Relaxed surfaces of Zr5CuPb3 (P63/mcm)

Miller indices refer to the conventional cell with roughly a = 8.7 Å, c = 6.0 Å. A slab's termination, or an adsorbate's site, needn't be the most stable one. Unless it was free, the lattice is the bulk crystal's, which may come from another functional.

A (10-10) slab (4 Cu, 12 Pb and 20 Zr atoms), relaxed in r2SCAN+rVV10:
36
Lattice="5.9043 0 0 0 8.7186 0 0 0 28.3983" pbc="T T F"
Pb 1.476 2.613 7.397
Pb 4.428 6.106 7.397
Zr 0 0 8.011
Zr 2.952 0 8.011
Zr 4.428 3.24 8.389
Zr 1.476 5.478 8.389
Cu 0 4.359 10.289
Cu 2.952 4.359 10.289
Pb 4.428 1.047 10.45
Pb 1.476 7.671 10.45
Zr 1.476 2.113 10.474
Zr 4.428 6.606 10.474
Zr 4.428 3.304 12.352
Zr 1.476 5.414 12.352
Zr 0 0 12.94
Zr 2.952 0 12.94
Pb 1.476 2.648 13.378
Pb 4.428 6.07 13.378
Pb 4.428 1.711 15.021
Pb 1.476 7.008 15.021
Zr 0 4.359 15.459
Zr 2.952 4.359 15.459
Zr 1.476 1.055 16.046
Zr 4.428 7.664 16.046
Zr 4.428 2.246 17.924
Pb 1.476 3.312 17.948
Pb 4.428 5.407 17.948
Zr 1.476 6.472 17.924
Cu 0 0 18.11
Cu 2.952 0 18.11
Zr 1.476 1.119 20.009
Zr 4.428 7.599 20.009
Zr 0 4.359 20.387
Zr 2.952 4.359 20.387
Pb 4.428 1.746 21.001
Pb 1.476 6.972 21.001

A (0001) slab (8 Cu, 24 Pb and 40 Zr atoms), relaxed in r2SCAN+rVV10:
72
Lattice="8.7186 0 0 0 15.1011 0 0 0 26.8086" pbc="T T F"
Zr 4.361 2.525 7.747
Cu 4.362 7.551 7.775
Zr 8.718 10.058 7.753
Pb 1.612 2.969 8.7
Pb 1.755 12.22 8.715
Pb 5.299 15.023 8.738
Pb 6.148 4.638 8.779
Pb 0.989 7.457 8.758
Pb 5.993 10.552 8.79
Zr 2.178 0.038 9.181
Zr 7.581 1.867 9.189
Zr 3.286 5.551 9.156
Zr 6.631 7.604 9.16
Zr 3.195 9.5 9.156
Zr 7.644 13.199 9.19
Zr 0.024 5.01 10.315
Zr 4.336 12.609 10.319
Cu 4.367 7.55 10.411
Cu 8.71 0.002 10.523
Zr 4.344 2.508 10.46
Zr 0.015 10.076 10.459
Zr 6.402 0.006 11.913
Zr 1.141 2.016 11.884
Pb 7.032 2.967 11.942
Zr 5.484 5.633 11.921
Pb 7.801 7.508 11.936
Zr 2.15 7.572 11.907
Zr 5.505 9.443 11.932
Pb 6.968 12.162 11.939
Zr 1.117 13.086 11.897
Pb 2.654 4.649 11.955
Pb 2.717 10.5 11.952
Pb 3.346 15.07 11.956
Cu 0.001 0.01 13.238
Zr 4.351 2.523 13.355
Zr 0.008 10.06 13.352
Zr 0.009 5.028 13.453
Zr 4.352 12.592 13.457
Cu 4.358 7.54 13.571
Pb 5.277 0.043 14.873
Zr 7.594 1.917 14.888
Pb 1.705 2.901 14.854
Pb 6.046 4.583 14.867
Zr 3.218 5.535 14.925
Zr 6.676 7.544 14.896
Pb 1.014 7.581 14.853
Zr 3.243 9.566 14.912
Pb 6.11 10.49 14.87
Pb 1.643 12.152 14.857
Zr 7.573 13.208 14.877
Zr 2.209 15.08 14.902
Zr 0.016 5.042 16.349
Cu 4.367 7.548 16.285
Zr 4.344 12.576 16.349
Cu 8.711 0.001 16.398
Zr 4.335 2.541 16.494
Zr 0.024 10.043 16.49
Zr 5.497 5.683 17.62
Zr 2.181 7.512 17.628
Zr 5.434 9.453 17.619
Zr 6.447 15.048 17.648
Zr 1.074 1.999 17.653
Zr 1.165 13.152 17.653
Pb 6.93 2.913 18.03
Pb 7.084 12.1 18.018
Pb 3.371 0.093 18.051
Pb 2.747 4.582 18.109
Pb 7.779 7.629 18.071
Pb 2.604 10.432 18.094
Cu 8.716 0 19.033
Zr 8.716 5.025 19.061
Zr 4.36 12.594 19.056

A (11-20) slab (6 Cu, 18 Pb and 30 Zr atoms), relaxed in r2SCAN+rVV10:
54
Lattice="5.9043 0 0 0 15.1011 0 0 0 28.1998" pbc="T T F"
Zr 4.428 0 7.869
Pb 4.428 2.994 7.87
Pb 4.428 12.107 7.87
Zr 1.476 2.161 8.67
Pb 4.428 7.551 8.725
Zr 1.476 12.94 8.67
Cu 0.265 0 9.628
Cu 2.687 0 9.628
Zr 3.011 4.936 9.745
Zr 5.846 4.936 9.745
Zr 3.011 10.165 9.745
Zr 5.846 10.165 9.745
Pb 1.476 7.551 10.506
Zr 4.428 1.861 10.794
Zr 4.428 13.24 10.794
Pb 1.476 2.923 11.473
Pb 1.476 12.178 11.473
Zr 4.428 7.551 11.873
Zr 1.476 0 12.056
Pb 4.428 4.612 12.453
Pb 4.428 10.489 12.453
Zr 1.476 5.664 12.91
Zr 1.476 9.437 12.91
Pb 4.428 0 13.087
Zr 0 2.494 14.1
Zr 2.952 2.494 14.1
Cu 0 7.551 14.1
Cu 2.952 7.551 14.1
Zr 0 12.607 14.1
Zr 2.952 12.607 14.1
Pb 1.476 0 15.112
Zr 4.428 5.664 15.29
Zr 4.428 9.437 15.29
Pb 1.476 4.612 15.747
Pb 1.476 10.489 15.747
Zr 4.428 0 16.144
Zr 1.476 7.551 16.327
Pb 4.428 2.923 16.726
Pb 4.428 12.178 16.726
Zr 1.476 1.861 17.406
Zr 1.476 13.24 17.406
Pb 4.428 7.551 17.693
Zr 0.059 4.936 18.455
Zr 2.893 4.936 18.455
Zr 0.059 10.165 18.455
Zr 2.893 10.165 18.455
Cu 3.217 0 18.571
Cu 5.639 0 18.571
Zr 4.428 2.161 19.53
Pb 1.476 7.551 19.475
Zr 4.428 12.94 19.53
Zr 1.476 0 20.331
Pb 1.476 2.994 20.329
Pb 1.476 12.107 20.329

A (11-22) slab (10 Cu, 30 Pb and 50 Zr atoms), relaxed in r2SCAN+rVV10 with the first 24 atoms held:
90
Lattice="10.5297 0 0 0 15.1011 0 0 0 26.1194" pbc="T T F"
Zr 1.456 5.61 11.209
Zr 1.456 9.491 11.209
Pb 6.608 7.551 11.286
Pb 10.245 0 12.389
Zr 4.866 1.94 12.466
Zr 4.866 13.161 12.466
Pb 9.661 4.627 12.784
Pb 9.661 10.474 12.784
Zr 4.039 7.551 13.026
Cu 6.621 0 13.06
Zr 1.357 2.517 13.06
Zr 6.621 5.034 13.06
Cu 1.357 7.551 13.06
Zr 9.203 7.551 13.094
Zr 6.621 10.067 13.06
Zr 1.357 12.584 13.06
Pb 3.582 4.627 13.335
Pb 3.582 10.474 13.335
Pb 2.998 0 13.731
Zr 8.377 1.94 13.654
Zr 8.377 13.161 13.654
Pb 6.635 7.551 14.833
Zr 1.257 5.61 14.91
Zr 1.257 9.491 14.91
Pb 6.602 0 7.653
Pb 6.319 4.746 7.693
Pb 6.319 10.355 7.693
Zr 1.788 1.921 7.884
Zr 1.788 13.18 7.884
Cu 8.53 7.551 8.054
Cu 3.715 0 8.177
Zr 8.379 2.528 8.188
Pb 0.25 4.572 8.187
Zr 3.285 4.97 8.229
Zr 3.285 10.131 8.229
Pb 0.25 10.529 8.187
Zr 8.379 12.573 8.188
Zr 5.814 7.551 8.393
Zr 0.732 7.551 8.467
Pb 10.152 0 8.606
Zr 5.01 2.239 8.843
Zr 5.01 12.862 8.843
Zr 8.503 5.627 9.882
Pb 3.307 7.551 9.914
Zr 8.503 9.474 9.882
Cu 5.084 0 10.417
Zr 2.302 0 10.544
Zr 10.22 2.493 10.541
Pb 2.714 2.982 10.481
Pb 2.714 12.119 10.481
Zr 10.22 12.608 10.541
Zr 7.726 0 10.65
Zr 4.976 5.045 10.629
Zr 4.976 10.056 10.629
Cu 10.226 7.551 10.748
Pb 7.207 2.955 10.92
Pb 7.207 12.146 10.92
Pb 6.036 2.955 15.199
Pb 6.036 12.146 15.199
Cu 3.016 7.551 15.371
Zr 5.517 0 15.47
Zr 8.267 5.045 15.49
Zr 8.267 10.056 15.49
Zr 0.411 0 15.575
Zr 3.023 2.493 15.579
Pb 10.528 2.982 15.638
Pb 10.528 12.119 15.638
Zr 3.023 12.608 15.579
Cu 8.159 0 15.703
Zr 4.74 5.627 16.238
Pb 9.936 7.551 16.206
Zr 4.74 9.474 16.238
Zr 8.233 2.239 17.276
Zr 8.233 12.862 17.276
Pb 3.091 0 17.513
Zr 1.981 7.551 17.652
Zr 7.429 7.551 17.726
Cu 9.528 0 17.942
Zr 4.864 2.528 17.932
Pb 2.463 4.572 17.932
Zr 9.958 4.97 17.891
Zr 9.958 10.131 17.891
Pb 2.463 10.529 17.932
Zr 4.864 12.573 17.932
Cu 4.712 7.551 18.065
Zr 0.925 1.921 18.236
Zr 0.925 13.18 18.236
Pb 6.924 4.746 18.426
Pb 6.924 10.355 18.426
Pb 6.641 0 18.467
